Relaxed structures from a DFT study of SiI3CH3 adsorbed on Si-terminated NbSi2(10-12)

They can include metastable forms and reference structures, such as a clean host or a free molecule. Learned potentials proposed many of the starting structures, and made any amorphous part.

A slab (CH3I3Nb27Si61), relaxed in rev-vdW-DF2 with the first 45 atoms held:
95
Lattice="14.3393 0 0 -4.658 10.7008 0 0 0 27.5" pbc="T T F"
Si 10.837 1.617 6
Si 6.56 2.243 6.037
Si -0.275 5.184 6
Si 9.787 5.81 6.037
Si 2.952 8.751 6
Si -1.325 9.377 6.037
Si 13.782 0.504 6.487
Si 2.67 4.071 6.487
Si 5.897 7.638 6.487
Nb 8.364 0.541 6.881
Si 4.105 1.081 6.863
Nb 11.592 4.108 6.881
Si 7.332 4.648 6.863
Nb 0.479 7.674 6.881
Si 10.559 8.215 6.863
Nb 0.284 2.986 7.313
Nb 3.511 6.553 7.313
Nb 6.738 10.12 7.313
Nb 1.702 0.082 7.744
Nb 4.929 3.648 7.744
Nb 8.156 7.215 7.744
Si 9.119 3.031 7.763
Si -1.993 6.598 7.763
Si 1.234 10.165 7.763
Si 12.238 1.901 8.138
Si 1.126 5.468 8.138
Si 4.353 9.035 8.138
Si 6.803 2.023 8.588
Si 2.526 2.649 8.626
Si 10.03 5.59 8.588
Si 5.753 6.216 8.626
Si -1.082 9.157 8.588
Si 8.981 9.783 8.626
Si 9.748 0.911 9.076
Si -1.364 4.478 9.076
Si 1.863 8.045 9.076
Nb 4.331 0.947 9.47
Si 0.071 1.487 9.451
Nb 7.558 4.514 9.47
Si 3.298 5.054 9.451
Nb 10.785 8.081 9.47
Si 6.525 8.621 9.451
Nb 10.589 3.393 9.901
Nb -0.523 6.96 9.901
Nb 2.704 10.526 9.901
Nb 12.008 0.491 10.312
Si 5.093 3.421 10.344
Nb 0.884 4.066 10.303
Si 8.314 7.004 10.322
Si -2.813 10.547 10.323
Nb 4.135 7.662 10.422
Si 8.209 2.305 10.744
Si 11.444 5.871 10.709
Si 0.305 9.439 10.702
Si 6.022 5.951 11.137
Si 2.698 2.402 11.169
Si 12.834 3.062 11.169
Si 1.74 6.658 11.219
Si 4.976 10.268 11.187
Si 9.198 9.569 11.257
Si 8.942 4.902 11.662
Si -2.195 8.459 11.717
Si 5.707 1.335 11.757
Nb 0.305 1.379 12.034
Nb 3.512 4.92 12.044
Nb 6.792 8.51 12.006
Si 2.429 9.044 12.117
Si 10.47 1.88 12.21
Si -0.652 5.464 12.203
Nb 3.341 0.198 12.408
Nb 9.801 7.338 12.42
Nb 6.568 3.787 12.494
Nb 7.974 0.863 12.913
Si 1.152 3.762 12.937
Nb 11.19 4.449 12.864
Nb 0.053 8.01 12.872
Si 12.282 0.205 12.962
Si 4.015 2.621 13.169
Si 7.408 6.248 13.231
Si 4.891 6.85 13.159
Si -3.692 9.762 13.235
Si 4.564 9.189 13.304
Si 8.938 3.343 13.521
Si 12.843 2.618 13.561
Si 1.592 6.09 13.594
Si -2.214 6.849 13.601
Si 0.983 10.398 13.602
I 5.802 3.472 15.644
I 8.854 0.806 15.76
Si 7.788 2.77 17.035
I 9.365 4.621 17.401
H 6.453 1.286 18.491
C 7.161 2.107 18.669
H 6.659 2.906 19.232
H 8.009 1.735 19.264

A slab (CH3I3Nb27Si61), relaxed in rev-vdW-DF2 with the first 45 atoms held:
95
Lattice="14.3393 0 0 -4.658 10.7008 0 0 0 27.5" pbc="T T F"
Si 10.837 1.617 6
Si 6.56 2.243 6.037
Si -0.275 5.184 6
Si 9.787 5.81 6.037
Si 2.952 8.751 6
Si -1.325 9.377 6.037
Si 13.782 0.504 6.487
Si 2.67 4.071 6.487
Si 5.897 7.638 6.487
Nb 8.364 0.541 6.881
Si 4.105 1.081 6.863
Nb 11.592 4.108 6.881
Si 7.332 4.648 6.863
Nb 0.479 7.674 6.881
Si 10.559 8.215 6.863
Nb 0.284 2.986 7.313
Nb 3.511 6.553 7.313
Nb 6.738 10.12 7.313
Nb 1.702 0.082 7.744
Nb 4.929 3.648 7.744
Nb 8.156 7.215 7.744
Si 9.119 3.031 7.763
Si -1.993 6.598 7.763
Si 1.234 10.165 7.763
Si 12.238 1.901 8.138
Si 1.126 5.468 8.138
Si 4.353 9.035 8.138
Si 6.803 2.023 8.588
Si 2.526 2.649 8.626
Si 10.03 5.59 8.588
Si 5.753 6.216 8.626
Si -1.082 9.157 8.588
Si 8.981 9.783 8.626
Si 9.748 0.911 9.076
Si -1.364 4.478 9.076
Si 1.863 8.045 9.076
Nb 4.331 0.947 9.47
Si 0.071 1.487 9.451
Nb 7.558 4.514 9.47
Si 3.298 5.054 9.451
Nb 10.785 8.081 9.47
Si 6.525 8.621 9.451
Nb 10.589 3.393 9.901
Nb -0.523 6.96 9.901
Nb 2.704 10.526 9.901
Nb 12.005 0.496 10.313
Si 5.083 3.427 10.321
Nb 0.894 4.059 10.31
Si 8.314 7.005 10.316
Nb 4.122 7.633 10.314
Si -2.801 10.558 10.321
Si 8.222 2.299 10.748
Si 11.449 5.873 10.706
Si 0.335 9.44 10.709
Si 2.733 2.433 11.248
Si 12.836 3.067 11.181
Si 5.956 6.004 11.249
Si 1.729 6.637 11.182
Si 4.949 10.216 11.168
Si 9.188 9.572 11.254
Si 5.734 1.334 11.71
Si 8.953 4.923 11.661
Si -2.179 8.464 11.714
Nb 0.312 1.383 12.039
Nb 3.541 4.948 12.036
Nb 6.773 8.518 12.026
Si 10.459 1.907 12.244
Si -0.649 5.464 12.206
Si 2.582 9.016 12.209
Nb 3.362 0.209 12.401
Nb 6.585 3.791 12.411
Nb 9.812 7.347 12.405
Si 12.268 0.232 12.948
Si 1.169 3.763 12.946
Nb 11.2 4.463 12.866
Nb 0.078 8.004 12.855
Nb 7.99 0.88 12.958
Si 4.398 7.328 12.953
Si 4.209 2.636 13.205
Si 7.431 6.212 13.205
Si -3.688 9.77 13.217
Si 4.968 9.687 13.53
Si 1 10.398 13.548
Si 12.816 2.61 13.578
Si 8.918 3.413 13.563
Si 1.644 6.106 13.568
Si -2.195 6.861 13.605
I 8.034 1.498 15.96
I 2.388 8.338 16.454
I 6.23 9.473 16.78
Si 3.894 10.095 17.276
C 3.683 10.486 19.09
H 7.3 0.078 19.286
H 9.012 0.606 19.379
H 3.926 9.595 19.687

A slab (CH3I3Nb27Si61), relaxed in rev-vdW-DF2 with the first 45 atoms held:
95
Lattice="14.3393 0 0 -4.658 10.7008 0 0 0 27.5" pbc="T T F"
Si 10.837 1.617 6
Si 6.56 2.243 6.037
Si -0.275 5.184 6
Si 9.787 5.81 6.037
Si 2.952 8.751 6
Si -1.325 9.377 6.037
Si 13.782 0.504 6.487
Si 2.67 4.071 6.487
Si 5.897 7.638 6.487
Nb 8.364 0.541 6.881
Si 4.105 1.081 6.863
Nb 11.592 4.108 6.881
Si 7.332 4.648 6.863
Nb 0.479 7.674 6.881
Si 10.559 8.215 6.863
Nb 0.284 2.986 7.313
Nb 3.511 6.553 7.313
Nb 6.738 10.12 7.313
Nb 1.702 0.082 7.744
Nb 4.929 3.648 7.744
Nb 8.156 7.215 7.744
Si 9.119 3.031 7.763
Si -1.993 6.598 7.763
Si 1.234 10.165 7.763
Si 12.238 1.901 8.138
Si 1.126 5.468 8.138
Si 4.353 9.035 8.138
Si 6.803 2.023 8.588
Si 2.526 2.649 8.626
Si 10.03 5.59 8.588
Si 5.753 6.216 8.626
Si -1.082 9.157 8.588
Si 8.981 9.783 8.626
Si 9.748 0.911 9.076
Si -1.364 4.478 9.076
Si 1.863 8.045 9.076
Nb 4.331 0.947 9.47
Si 0.071 1.487 9.451
Nb 7.558 4.514 9.47
Si 3.298 5.054 9.451
Nb 10.785 8.081 9.47
Si 6.525 8.621 9.451
Nb 10.589 3.393 9.901
Nb -0.523 6.96 9.901
Nb 2.704 10.526 9.901
Nb 12.007 0.494 10.308
Si 5.088 3.435 10.317
Nb 0.895 4.065 10.315
Si 8.307 6.989 10.316
Nb 4.119 7.629 10.311
Si -2.799 10.563 10.316
Si 8.222 2.305 10.706
Si 11.445 5.868 10.707
Si 0.338 9.439 10.741
Si 12.839 3.065 11.181
Si 1.721 6.647 11.174
Si 9.183 9.57 11.243
Si 4.952 10.198 11.17
Si 2.729 2.438 11.252
Si 5.959 6.002 11.254
Si 5.717 1.349 11.678
Si 8.93 4.895 11.714
Si -2.159 8.474 11.713
Nb 0.313 1.383 12.037
Nb 3.544 4.95 12.03
Nb 6.769 8.52 12.037
Si 10.464 1.895 12.211
Si -0.629 5.451 12.217
Si 2.585 9.031 12.226
Nb 3.358 0.222 12.4
Nb 6.586 3.778 12.407
Nb 9.804 7.346 12.392
Si 12.279 0.221 12.944
Nb 7.967 0.891 12.859
Nb 11.189 4.432 12.86
Si 4.402 7.372 12.942
Si 1.173 3.763 12.957
Nb 0.094 8.022 12.954
Si 4.208 2.637 13.208
Si 7.423 6.203 13.216
Si -3.694 9.778 13.201
Si 1.737 6.134 13.538
Si -2.257 6.796 13.512
Si 12.794 2.58 13.578
Si 8.915 3.292 13.605
Si 4.969 9.781 13.566
Si 1.037 10.492 13.569
H 3.056 8.735 15.606
I -0.583 8.099 15.91
H 2.954 7.271 16.64
C 2.945 8.372 16.64
H 3.786 8.746 17.243
I 5.942 0.753 17.343
Si 1.34 8.996 17.352
I 0.981 8.122 19.622

A slab (CH3I3Nb27Si61), relaxed in rev-vdW-DF2 with the first 45 atoms held:
95
Lattice="14.3393 0 0 -4.658 10.7008 0 0 0 27.5" pbc="T T F"
Si 10.837 1.617 6
Si 6.56 2.243 6.037
Si -0.275 5.184 6
Si 9.787 5.81 6.037
Si 2.952 8.751 6
Si -1.325 9.377 6.037
Si 13.782 0.504 6.487
Si 2.67 4.071 6.487
Si 5.897 7.638 6.487
Nb 8.364 0.541 6.881
Si 4.105 1.081 6.863
Nb 11.592 4.108 6.881
Si 7.332 4.648 6.863
Nb 0.479 7.674 6.881
Si 10.559 8.215 6.863
Nb 0.284 2.986 7.313
Nb 3.511 6.553 7.313
Nb 6.738 10.12 7.313
Nb 1.702 0.082 7.744
Nb 4.929 3.648 7.744
Nb 8.156 7.215 7.744
Si 9.119 3.031 7.763
Si -1.993 6.598 7.763
Si 1.234 10.165 7.763
Si 12.238 1.901 8.138
Si 1.126 5.468 8.138
Si 4.353 9.035 8.138
Si 6.803 2.023 8.588
Si 2.526 2.649 8.626
Si 10.03 5.59 8.588
Si 5.753 6.216 8.626
Si -1.082 9.157 8.588
Si 8.981 9.783 8.626
Si 9.748 0.911 9.076
Si -1.364 4.478 9.076
Si 1.863 8.045 9.076
Nb 4.331 0.947 9.47
Si 0.071 1.487 9.451
Nb 7.558 4.514 9.47
Si 3.298 5.054 9.451
Nb 10.785 8.081 9.47
Si 6.525 8.621 9.451
Nb 10.589 3.393 9.901
Nb -0.523 6.96 9.901
Nb 2.704 10.526 9.901
Nb 12.007 0.495 10.309
Si 5.091 3.43 10.316
Nb 0.896 4.066 10.316
Si 8.306 6.99 10.314
Nb 4.119 7.63 10.311
Si -2.799 10.566 10.317
Si 8.221 2.306 10.705
Si 11.445 5.868 10.708
Si 0.341 9.44 10.746
Si 1.723 6.637 11.147
Si 12.84 3.064 11.182
Si 9.184 9.574 11.246
Si 4.955 10.194 11.159
Si 2.729 2.437 11.254
Si 5.959 6.003 11.254
Si 5.713 1.342 11.688
Si 8.929 4.896 11.715
Si -2.154 8.479 11.697
Nb 0.316 1.383 12.039
Nb 3.547 4.948 12.025
Nb 6.767 8.518 12.042
Si 10.466 1.895 12.212
Si -0.625 5.444 12.226
Si 2.584 9.044 12.236
Nb 3.358 0.217 12.407
Nb 6.585 3.776 12.406
Nb 9.802 7.348 12.387
Si 12.285 0.222 12.944
Nb 7.966 0.897 12.854
Nb 11.187 4.427 12.859
Si 4.39 7.384 12.942
Si 1.181 3.779 12.953
Nb 0.101 8.015 12.953
Si 4.205 2.64 13.213
Si 7.42 6.2 13.217
Si -3.68 9.771 13.203
Si 1.803 6.18 13.515
Si -2.267 6.801 13.481
Si 12.797 2.583 13.579
Si 8.915 3.294 13.607
Si 4.983 9.804 13.555
Si 1.036 10.492 13.595
I -0.506 7.906 15.916
I 2.499 5.337 16.713
I 3.215 9.285 16.738
Si 1.588 7.553 17.334
C 1.095 7.57 19.137
H 0.341 6.791 19.324
H 0.676 8.553 19.395
H 1.977 7.377 19.764

A slab (CH3I3Nb27Si61), relaxed in rev-vdW-DF2 with the first 45 atoms held:
95
Lattice="14.3393 0 0 -4.658 10.7008 0 0 0 27.5" pbc="T T F"
Si 10.837 1.617 6
Si 6.56 2.243 6.037
Si -0.275 5.184 6
Si 9.787 5.81 6.037
Si 2.952 8.751 6
Si -1.325 9.377 6.037
Si 13.782 0.504 6.487
Si 2.67 4.071 6.487
Si 5.897 7.638 6.487
Nb 8.364 0.541 6.881
Si 4.105 1.081 6.863
Nb 11.592 4.108 6.881
Si 7.332 4.648 6.863
Nb 0.479 7.674 6.881
Si 10.559 8.215 6.863
Nb 0.284 2.986 7.313
Nb 3.511 6.553 7.313
Nb 6.738 10.12 7.313
Nb 1.702 0.082 7.744
Nb 4.929 3.648 7.744
Nb 8.156 7.215 7.744
Si 9.119 3.031 7.763
Si -1.993 6.598 7.763
Si 1.234 10.165 7.763
Si 12.238 1.901 8.138
Si 1.126 5.468 8.138
Si 4.353 9.035 8.138
Si 6.803 2.023 8.588
Si 2.526 2.649 8.626
Si 10.03 5.59 8.588
Si 5.753 6.216 8.626
Si -1.082 9.157 8.588
Si 8.981 9.783 8.626
Si 9.748 0.911 9.076
Si -1.364 4.478 9.076
Si 1.863 8.045 9.076
Nb 4.331 0.947 9.47
Si 0.071 1.487 9.451
Nb 7.558 4.514 9.47
Si 3.298 5.054 9.451
Nb 10.785 8.081 9.47
Si 6.525 8.621 9.451
Nb 10.589 3.393 9.901
Nb -0.523 6.96 9.901
Nb 2.704 10.526 9.901
Nb 12.008 0.499 10.317
Si 5.083 3.425 10.319
Nb 0.893 4.063 10.313
Si 8.312 6.994 10.32
Nb 4.122 7.628 10.31
Si -2.795 10.57 10.315
Si 8.22 2.304 10.708
Si 11.45 5.867 10.748
Si 0.336 9.44 10.706
Si 12.835 3.078 11.158
Si 5.958 6.003 11.249
Si 1.724 6.635 11.181
Si 4.954 10.201 11.181
Si 2.735 2.439 11.253
Si 9.184 9.571 11.251
Si 5.704 1.331 11.714
Si 8.959 4.902 11.712
Si -2.162 8.487 11.668
Nb 0.321 1.384 12.025
Nb 3.54 4.952 12.039
Nb 6.77 8.517 12.038
Si 10.471 1.881 12.206
Si -0.65 5.475 12.242
Si 2.578 9.033 12.209
Nb 3.358 0.214 12.404
Nb 6.586 3.776 12.397
Nb 9.812 7.356 12.41
Nb 7.963 0.872 12.858
Si 1.157 3.804 12.947
Si 4.395 7.343 12.946
Nb 0.087 8.03 12.866
Si 12.285 0.211 12.955
Nb 11.217 4.443 12.952
Si 4.195 2.638 13.216
Si 7.431 6.205 13.204
Si -3.683 9.778 13.206
Si 12.891 2.584 13.527
Si 8.881 3.253 13.536
Si 1.708 6.184 13.58
Si -2.192 6.964 13.568
Si 4.892 9.698 13.57
Si 1.031 10.431 13.606
H 10.52 1.328 15.55
I 11.185 5.002 15.951
C 10.39 1.52 16.627
I -0.44 2.1 16.69
H 9.356 1.846 16.812
H 10.584 0.588 17.18
Si 11.588 2.828 17.19
I 11.348 3.322 19.581

A slab (CH3I3Nb27Si61), relaxed in rev-vdW-DF2 with the first 45 atoms held:
95
Lattice="14.3393 0 0 -4.658 10.7008 0 0 0 27.5" pbc="T T F"
Si 10.837 1.617 6
Si 6.56 2.243 6.037
Si -0.275 5.184 6
Si 9.787 5.81 6.037
Si 2.952 8.751 6
Si -1.325 9.377 6.037
Si 13.782 0.504 6.487
Si 2.67 4.071 6.487
Si 5.897 7.638 6.487
Nb 8.364 0.541 6.881
Si 4.105 1.081 6.863
Nb 11.592 4.108 6.881
Si 7.332 4.648 6.863
Nb 0.479 7.674 6.881
Si 10.559 8.215 6.863
Nb 0.284 2.986 7.313
Nb 3.511 6.553 7.313
Nb 6.738 10.12 7.313
Nb 1.702 0.082 7.744
Nb 4.929 3.648 7.744
Nb 8.156 7.215 7.744
Si 9.119 3.031 7.763
Si -1.993 6.598 7.763
Si 1.234 10.165 7.763
Si 12.238 1.901 8.138
Si 1.126 5.468 8.138
Si 4.353 9.035 8.138
Si 6.803 2.023 8.588
Si 2.526 2.649 8.626
Si 10.03 5.59 8.588
Si 5.753 6.216 8.626
Si -1.082 9.157 8.588
Si 8.981 9.783 8.626
Si 9.748 0.911 9.076
Si -1.364 4.478 9.076
Si 1.863 8.045 9.076
Nb 4.331 0.947 9.47
Si 0.071 1.487 9.451
Nb 7.558 4.514 9.47
Si 3.298 5.054 9.451
Nb 10.785 8.081 9.47
Si 6.525 8.621 9.451
Nb 10.589 3.393 9.901
Nb -0.523 6.96 9.901
Nb 2.704 10.526 9.901
Nb 12.009 0.492 10.307
Si 5.094 3.425 10.338
Nb 0.878 4.068 10.306
Si 8.325 6.992 10.318
Si -2.814 10.544 10.323
Nb 4.127 7.631 10.379
Si 11.441 5.872 10.713
Si 0.294 9.448 10.714
Si 8.197 2.308 10.775
Si 2.681 2.388 11.125
Si 6.048 5.967 11.092
Si 12.842 3.065 11.168
Si 1.732 6.659 11.221
Si 9.204 9.562 11.239
Si 4.998 10.293 11.213
Si 8.929 4.878 11.681
Si -2.195 8.457 11.718
Si 5.708 1.361 11.755
Nb 0.309 1.38 12.034
Nb 3.492 4.917 11.996
Nb 6.79 8.498 12.006
Si 2.426 9.014 12.128
Si 10.464 1.892 12.193
Si -0.663 5.455 12.198
Nb 3.336 0.21 12.415
Nb 9.8 7.332 12.416
Nb 6.516 3.833 12.518
Si 12.36 0.161 12.941
Nb 11.172 4.44 12.867
Nb 0.041 7.992 12.87
Nb 7.959 0.902 13.015
Si 1.185 3.731 12.953
Si 3.983 2.646 13.147
Si 5.005 6.68 13.149
Si 4.532 9.038 13.171
Si -3.695 9.754 13.237
Si 7.498 6.231 13.259
Si 12.809 2.591 13.553
Si 8.925 3.325 13.602
Si 1.555 6.05 13.591
Si -2.213 6.84 13.604
Si 0.959 10.369 13.594
I 5.442 3.583 15.431
I 4.914 10.436 15.399
Si 7.195 1.548 15.499
H 8.667 3.26 16.598
I 1.079 10.551 16.806
C 8.108 2.382 16.958
H 8.808 1.693 17.448
H 7.367 2.71 17.7
